Relaxed crystal structures

SiBr3 (C2/m), relaxed in r2SCAN+D4:
{"group": "C2/m", "cell": {"a": 6.649, "b": 11.492, "c": 7.515, "beta": 108}, "sites": [["Si", "4i", 0.0486, 0, 0.1629], ["Br", "4i", 0.2413, 0, 0.7535], ["Br", "8j", 0.2371, 0.1575, 0.2677]]}

SiH2Br2 (P21/m), relaxed in r2SCAN+D4:
{"group": "P2_1/m", "cell": {"a": 7.944, "b": 8.359, "c": 4.497, "beta": 122.66}, "sites": [["Si", "2e", 0.0905, 0.25, -0.0228], ["Br", "4f", 0.2602, 0.0348, 0], ["H", "2e", 0.0785, 0.25, 0.2916], ["H", "2e", 0.896, 0.25, 0.6391]]}

SiHBr3 (P212121), relaxed in r2SCAN+D4:
{"group": "P2_12_12_1", "cell": {"a": 10.135, "b": 12.176, "c": 4.69}, "sites": [["Si", "4a", 0.3007, 0.2903, 0.3919], ["H", "4a", 0.2986, 0.2885, 0.7045], ["Br", "4a", 0.2931, 0.1199, 0.2317], ["Br", "4a", 0.1305, 0.3841, 0.2324], ["Br", "4a", 0.4843, 0.3674, 0.2424]]}

NH4SiBr3 (R3m), relaxed in r2SCAN+D4:
{"group": "R3m", "cell": {"a": 7.685, "c": 10.047}, "sites": [["Si", "3a", 0, 0, 0], ["Br", "9b", 0.3132, 0.1566, 0.1223], ["N", "3a", 0, 0, 0.5272], ["H", "3a", 0, 0, 0.4258], ["H", "9b", -0.1444, -0.0722, 0.563]]}

SiHBr3·H2O (P1), relaxed in r2SCAN+D4:
{"group": "P1", "cell": {"a": 6.506, "b": 6.529, "c": 4.886, "alpha": 110.18, "beta": 112.05, "gamma": 99.86}, "sites": [["Si", "1a", 0, 0, 0], ["O", "1a", 0.3673, 0.34, 0.0285], ["Br", "1a", 0.6876, 0.7155, 0.8812], ["Br", "1a", 0.3123, 0.939, 0.2974], ["Br", "1a", 0.968, 0.3277, 0.2828], ["H", "1a", -0.0164, -0.0238, 0.6829], ["H", "1a", 0.4465, 0.4665, 0.2489], ["H", "1a", 0.4879, 0.2767, 1.0113]]}

Si3(NH3)H3NBr6 (P1), relaxed in r2SCAN+D4:
{"group": "P1", "cell": {"a": 8.59, "b": 6.51, "c": 9.943, "alpha": 55.91, "beta": 124.19, "gamma": 97.37}, "sites": [["N", "1a", 0, 0, 0], ["N", "1a", 0.162, 0.0387, 0.4526], ["Si", "1a", 0.0772, 0.0176, 0.2206], ["Si", "1a", 0.1479, 0.0517, -0.0701], ["Si", "1a", -0.2258, -0.0345, -0.1207], ["Br", "1a", 0.4325, 0.0759, 0.14], ["Br", "1a", 0.0189, 0.4193, -0.3781], ["Br", "1a", 0.2244, -0.2613, -0.0694], ["Br", "1a", -0.3168, -0.0414, -0.3759], ["Br", "1a", -0.4561, 0.2821, -0.2561], ["Br", "1a", -0.259, -0.4005, 0.085], ["H", "1a", -0.1078, -0.0209, 0.1967], ["H", "1a", 0.0943, 0.2825, 0.1187], ["H", "1a", 0.2469, -0.2103, 0.3749], ["H", "1a", 0.3001, 0.0594, 0.5163], ["H", "1a", 0.0741, 0.1933, 0.4019], ["H", "1a", 0.1624, -0.1203, 0.5662]]}

Si3(NH3)NH4Br7 (P1), relaxed in r2SCAN+D4:
{"group": "P1", "cell": {"a": 9.184, "b": 7.401, "c": 7.15, "alpha": 81.51, "beta": 63.82, "gamma": 84.61}, "sites": [["N", "1a", 0, 0, 0], ["N", "1a", -0.1994, 0.1188, 0.5933], ["Si", "1a", -0.0933, 0.0466, 0.274], ["Si", "1a", 0.1536, 0.1109, -0.1984], ["Si", "1a", -0.4715, 0.5823, -0.0045], ["Br", "1a", 0.3653, 0.1389, -0.1315], ["Br", "1a", 0.0826, 0.3971, -0.2806], ["Br", "1a", 0.2401, -0.0329, -0.4804], ["Br", "1a", -0.3668, 0.7918, 0.086], ["Br", "1a", -0.4051, 0.3156, 0.1204], ["Br", "1a", -0.3678, 0.61, -0.35], ["Br", "1a", -0.7349, 0.6213, 0.125], ["H", "1a", -0.0136, -0.1267, -0.0265], ["H", "1a", -0.2655, 0.0246, 0.3215], ["H", "1a", -0.0279, 0.2323, 0.2252], ["H", "1a", -0.0203, -0.1089, 0.3629], ["H", "1a", -0.1141, 0.1604, 0.6306], ["H", "1a", -0.2829, 0.2233, 0.6129], ["H", "1a", -0.2565, 0.0132, 0.7025]]}

Si3H3OBr7·H2O (P1), relaxed in r2SCAN+D4:
{"group": "P1", "cell": {"a": 8.977, "b": 7.327, "c": 7.565, "alpha": 82.41, "beta": 58.57, "gamma": 87.16}, "sites": [["O", "1a", 0.005, 0.015, 0], ["O", "1a", -0.1884, 0.0811, 0.6173], ["Si", "1a", -0.0729, 0.0419, 0.2533], ["Si", "1a", 0.169, 0.0781, -0.2253], ["Si", "1a", -0.4388, 0.5401, -0.0259], ["Br", "1a", 0.4079, 0.1163, -0.2216], ["Br", "1a", 0.1124, 0.3449, -0.3537], ["Br", "1a", 0.2138, -0.1286, -0.4333], ["Br", "1a", -0.3245, 0.7412, 0.0658], ["Br", "1a", -0.4175, 0.2652, 0.1122], ["Br", "1a", -0.2937, 0.563, -0.3688], ["Br", "1a", -0.7135, 0.5997, 0.0862], ["H", "1a", -0.2576, -0.0135, 0.3522], ["H", "1a", -0.04, 0.2391, 0.2459], ["H", "1a", 0.0326, -0.087, 0.3071], ["H", "1a", -0.1154, 0.1668, 0.6275], ["H", "1a", -0.1926, -0.0298, 0.7044]]}

Si3H3OBr7·H2O (P1), relaxed in r2SCAN+D4:
{"group": "P1", "cell": {"a": 6.36, "b": 6.424, "c": 11.903, "alpha": 88.06, "beta": 74.52, "gamma": 59.09}, "sites": [["Br", "1a", 0, 0, 0], ["Si", "1a", 0.2338, 0.2254, -0.023], ["O", "1a", 0.423, 0.3914, -0.0358], ["H", "1a", 0.3284, 0.569, -0.0161], ["H", "1a", 0.5815, 0.3107, -0.0129], ["H", "1a", 0.0062, 0.4371, 0.0555], ["H", "1a", 0.4313, 0.0254, 0.0215], ["H", "1a", 0.2626, 0.2191, -0.1494], ["Br", "1a", 0.1398, 0.3449, 0.3117], ["Br", "1a", 0.4796, 0.6559, 0.2203], ["Br", "1a", 0.799, -0.0039, 0.3613], ["Si", "1a", 0.1621, 0.6608, 0.3533], ["O", "1a", 0.2215, 0.6396, 0.4781], ["Si", "1a", 0.1997, 0.7186, 0.6101], ["Br", "1a", 0.2071, 0.0547, 0.6169], ["Br", "1a", 0.5285, 0.4255, 0.6572], ["Br", "1a", -0.1564, 0.7688, 0.729]]}

Si3H3OBr7·H2O (P1), relaxed in r2SCAN+D4:
{"group": "P1", "cell": {"a": 8.957, "b": 7.419, "c": 6.511, "alpha": 92.38, "beta": 77.69, "gamma": 76.33}, "sites": [["O", "1a", 0.035, -0.017, -0.017], ["Si", "1a", 0.1162, 0.1275, 0.0836], ["Si", "1a", -0.1202, -0.0569, -0.0793], ["Br", "1a", 0.2876, 0.2023, -0.1692], ["Br", "1a", -0.0657, 0.3812, 0.231], ["Br", "1a", 0.2289, -0.006, 0.3239], ["Br", "1a", -0.2944, -0.0647, 0.2136], ["Br", "1a", -0.0546, -0.3208, -0.2745], ["Br", "1a", -0.2239, 0.1725, -0.249], ["O", "1a", 0.4533, 0.3934, 0.1855], ["Si", "1a", 0.463, 0.5158, 0.4633], ["Br", "1a", 0.4763, 0.6567, 0.8023], ["H", "1a", 0.562, 0.6268, 0.3457], ["H", "1a", 0.2907, 0.5823, 0.5045], ["H", "1a", 0.5358, 0.326, 0.5066], ["H", "1a", 0.5331, 0.2782, 0.1353], ["H", "1a", 0.4539, 0.4702, 0.065]]}

Si3H3OBr7·2H2O (P1), relaxed in r2SCAN+D4:
{"group": "P1", "cell": {"a": 8.833, "b": 7.131, "c": 7.557, "alpha": 85.64, "beta": 68.37, "gamma": 90.4}, "sites": [["O", "1a", 0.005, 0.015, 0], ["O", "1a", -0.1368, 0.2402, 0.4909], ["O", "1a", -0.259, 0.0411, 0.8362], ["Si", "1a", -0.0564, 0.1166, 0.2193], ["Si", "1a", 0.1486, 0.0652, -0.2011], ["Si", "1a", -0.5317, 0.5155, 0.1273], ["Br", "1a", 0.3945, 0.0255, -0.1995], ["Br", "1a", 0.1368, 0.3663, -0.296], ["Br", "1a", 0.1176, -0.1178, -0.4085], ["Br", "1a", -0.4317, 0.7012, 0.279], ["Br", "1a", -0.5304, 0.2228, 0.2444], ["Br", "1a", -0.3824, 0.5386, -0.1783], ["Br", "1a", -0.7836, 0.587, 0.1679], ["H", "1a", -0.1702, -0.0378, 0.3346], ["H", "1a", -0.1252, 0.2887, 0.1634], ["H", "1a", 0.1053, 0.1344, 0.2328], ["H", "1a", -0.0496, 0.3135, 0.5038], ["H", "1a", -0.1801, 0.1574, 0.6108], ["H", "1a", -0.1858, -0.0064, 0.8963], ["H", "1a", -0.3331, 0.1165, 0.9288]]}

SiHBr3·H2O (P1), relaxed in rev-vdW-DF2:
{"group": "P1", "cell": {"a": 6.281, "b": 6.373, "c": 4.755, "alpha": 112.86, "beta": 111.26, "gamma": 101.72}, "sites": [["Si", "1a", 0, 0, 0], ["O", "1a", 0.2637, 0.2638, 0.0543], ["Br", "1a", 0.6456, 0.6565, 0.8624], ["Br", "1a", 0.2878, 0.9077, 0.3291], ["Br", "1a", 0.9052, 0.2946, 0.3134], ["H", "1a", -0.0864, -0.1074, 0.6217], ["H", "1a", 0.4012, 0.3953, 0.2971], ["H", "1a", 0.3383, 0.1997, -0.0942]]}

SiHBr3·H2O (P1), relaxed in rVV10:
{"group": "P1", "cell": {"a": 6.436, "b": 6.468, "c": 4.739, "alpha": 109.53, "beta": 111.67, "gamma": 100.4}, "sites": [["Si", "1a", 0, 0, 0], ["O", "1a", 0.36, 0.3285, 0.0358], ["Br", "1a", 0.6764, 0.7085, 0.8835], ["Br", "1a", 0.3107, 0.9248, 0.3075], ["Br", "1a", 0.961, 0.3299, 0.2942], ["H", "1a", -0.0232, -0.0295, 0.6673], ["H", "1a", 0.4501, 0.4535, 0.2666], ["H", "1a", 0.4769, 0.2606, -0.0006]]}
